Relaxed surfaces of AgCu2SbTe4 (I-42m)

Miller indices refer to the conventional cell with roughly a = 6.2 Å, c = 12.2 Å. A slab's termination, or an adsorbate's site, needn't be the most stable one. Unless it was free, the lattice is the bulk crystal's, which may come from another functional.

A (112) slab (3 Ag, 6 Cu, 3 Sb and 12 Te atoms), relaxed in r2SCAN with the first 8 atoms held:
24
Lattice="7.5266 0 0 0 8.7991 0 0 0 22.5507" pbc="T T F"
Te 0.979 2.175 10.77
Te 0.979 6.624 10.77
Te 5.058 0 11.028
Te 5.088 4.4 10.987
Ag 2.383 0 11.781
Cu 6.147 2.2 11.781
Sb 2.383 4.4 11.781
Cu 6.147 6.599 11.781
Te 3.574 2.208 7.243
Te 3.574 6.591 7.243
Te 0.143 0 7.404
Te 0.164 4.4 7.424
Sb 4.957 0 8.214
Cu 1.185 2.22 8.204
Ag 5.06 4.4 8.168
Cu 1.185 6.579 8.204
Te 5.959 2.114 14.345
Te 5.959 6.685 14.345
Te 2.262 0 14.597
Te 2.467 4.4 14.71
Cu 3.508 2.136 14.782
Ag 7.307 4.4 14.81
Cu 3.508 6.663 14.782
Sb 7.193 0 15.728

A (102) slab (5 Ag, 10 Cu, 5 Sb and 20 Te atoms), relaxed in r2SCAN:
40
Lattice="6.2219 0 0 0 17.4362 0 0 0 23.4318" pbc="T T F"
Te 4.806 2.176 7.132
Sb 0.319 4.369 7.252
Te 4.675 10.626 7.272
Te 4.656 15.522 7.318
Te 4.587 6.366 7.474
Ag 5.613 13.104 7.933
Cu 5.936 0.118 8.009
Cu 5.79 8.496 8.051
Ag 3.293 2.168 9.418
Te 1.617 8.265 9.434
Cu 3.314 15.136 9.407
Te 1.752 17.213 9.421
Sb 3.08 10.72 9.51
Te 1.618 13.189 9.542
Cu 3.196 6.219 9.611
Te 1.531 4.29 9.803
Cu 0.041 12.947 11.546
Te 4.755 6.218 11.638
Te 4.664 14.944 11.598
Ag 0.06 8.555 11.716
Sb 0.079 17.274 11.716
Te 4.664 2.167 11.834
Te 4.755 10.893 11.794
Cu 0.041 4.164 11.885
Te 1.531 12.821 13.629
Cu 3.196 10.892 13.821
Te 1.618 3.922 13.89
Sb 3.08 6.39 13.922
Cu 3.314 1.975 14.025
Te 1.617 8.846 13.998
Ag 3.293 14.943 14.014
Te 1.752 17.334 14.011
Cu 5.79 8.615 15.381
Cu 5.936 16.993 15.423
Ag 5.613 4.007 15.499
Te 4.587 10.745 15.958
Te 4.656 1.589 16.114
Te 4.675 6.485 16.159
Sb 0.319 12.742 16.18
Te 4.806 14.935 16.3

A (110) slab (3 Ag, 6 Cu, 3 Sb and 12 Te atoms), relaxed in r2SCAN with the first 8 atoms held:
24
Lattice="7.5266 0 0 -2.3833 7.1393 0 0 0 25.4238" pbc="T T F"
Cu 3.763 0 11.625
Te 3.976 2.558 11.6
Cu -1.192 3.57 11.625
Te -0.979 6.128 11.649
Ag 0 0 13.824
Te -0.133 2.776 13.824
Sb 2.572 3.57 13.824
Te 2.468 6.386 13.824
Te 4.147 2.435 6.907
Te -1.076 6.197 7.26
Cu 3.402 0.312 7.896
Cu 5.925 3.813 7.896
Ag 2.856 3.365 9.105
Sb 7.481 0.033 9.461
Te 0.067 2.862 9.502
Te 2.45 6.17 9.502
Te 4.04 2.512 16.04
Cu -1.154 3.596 16.05
Te -1.061 6.186 16.044
Cu 1.367 7.095 16.05
Ag 2.198 3.839 17.591
Te -0.206 2.721 18.246
Te 2.497 6.474 18.246
Sb -2.302 7.081 18.434

A (114) slab (5 Ag, 10 Cu, 5 Sb and 20 Te atoms), relaxed in r2SCAN with the first 12 atoms held:
40
Lattice="8.7991 0 0 4.3995 10.7106 0 0 0 26.9424" pbc="T T F"
Ag 4.4 3.482 12.217
Sb 8.799 3.482 12.217
Te 4.4 6.255 12.398
Te 8.799 6.296 12.37
Te 6.574 9.592 13.304
Te 11.024 9.592 13.304
Cu 6.599 7.03 13.471
Cu 10.999 7.03 13.471
Ag 4.4 10.578 14.725
Sb 8.799 10.578 14.725
Te 8.799 2.641 14.907
Te 4.4 2.682 14.878
Te 8.799 3.346 6.888
Te 4.4 1.982 7.899
Te 6.56 5.768 8.172
Te 11.038 5.768 8.172
Cu 2.149 3.2 8.396
Cu 6.65 3.2 8.396
Ag 8.799 1.213 8.456
Te 8.799 10.343 9.512
Ag 8.799 6.317 9.643
Sb 4.4 6.855 9.598
Te 4.4 9.751 10.043
Te 2.209 2.437 10.866
Te 6.59 2.437 10.866
Cu 6.699 10.572 10.94
Cu 10.899 10.572 10.94
Te 6.463 5.974 15.812
Te 11.135 5.974 15.812
Cu 2.196 3.377 16.128
Cu 6.603 3.377 16.128
Ag 8.799 7.047 16.701
Te 4.4 9.599 17.356
Te 8.799 9.669 17.44
Sb 4.4 6.766 17.558
Cu 2.157 0.039 17.842
Cu 6.642 0.039 17.842
Sb 8.799 3.86 18.053
Te 2.314 2.421 18.538
Te 6.485 2.421 18.538

A (111) slab (5 Ag, 10 Cu, 5 Sb and 20 Te atoms), relaxed in r2SCAN with the first 16 atoms held:
40
Lattice="8.7991 0 0 -4.3995 12.9819 0 0 0 24.1851" pbc="T T F"
Te 2.175 5.609 10.19
Te 6.624 5.609 10.19
Ag 0 7.236 10.776
Sb 4.4 7.236 10.776
Te 4.4 2.382 11.339
Te 0 2.365 11.386
Cu 2.2 3.618 11.811
Cu 6.599 3.618 11.811
Te -2.225 11.354 12.26
Te 2.225 11.354 12.26
Ag 0 0 12.846
Sb 4.4 0 12.846
Te 0 8.127 13.409
Te 4.4 8.11 13.456
Cu -2.2 9.364 13.881
Cu 2.2 9.364 13.881
Te 4.4 3.805 7.007
Te 0 3.601 7.208
Cu 2.248 4.302 8.06
Cu 6.551 4.302 8.06
Te -2.147 12.771 8.171
Te 2.147 12.771 8.171
Ag 4.4 1.573 8.587
Sb 0 1.289 8.767
Te 4.4 9.573 9.237
Te 0 9.554 9.314
Cu -2.168 10.766 9.763
Cu 2.168 10.766 9.763
Te 2.09 4.184 14.318
Te 6.709 4.184 14.318
Ag 4.4 5.576 14.369
Sb 0 5.885 15.2
Cu 2.143 1.893 15.349
Cu 6.656 1.893 15.349
Te 0 0.636 15.563
Te 4.4 0.802 15.588
Ag 0 11.1 16.222
Te -2.315 9.662 16.413
Te 2.315 9.662 16.413
Sb 4.4 11.318 17.254
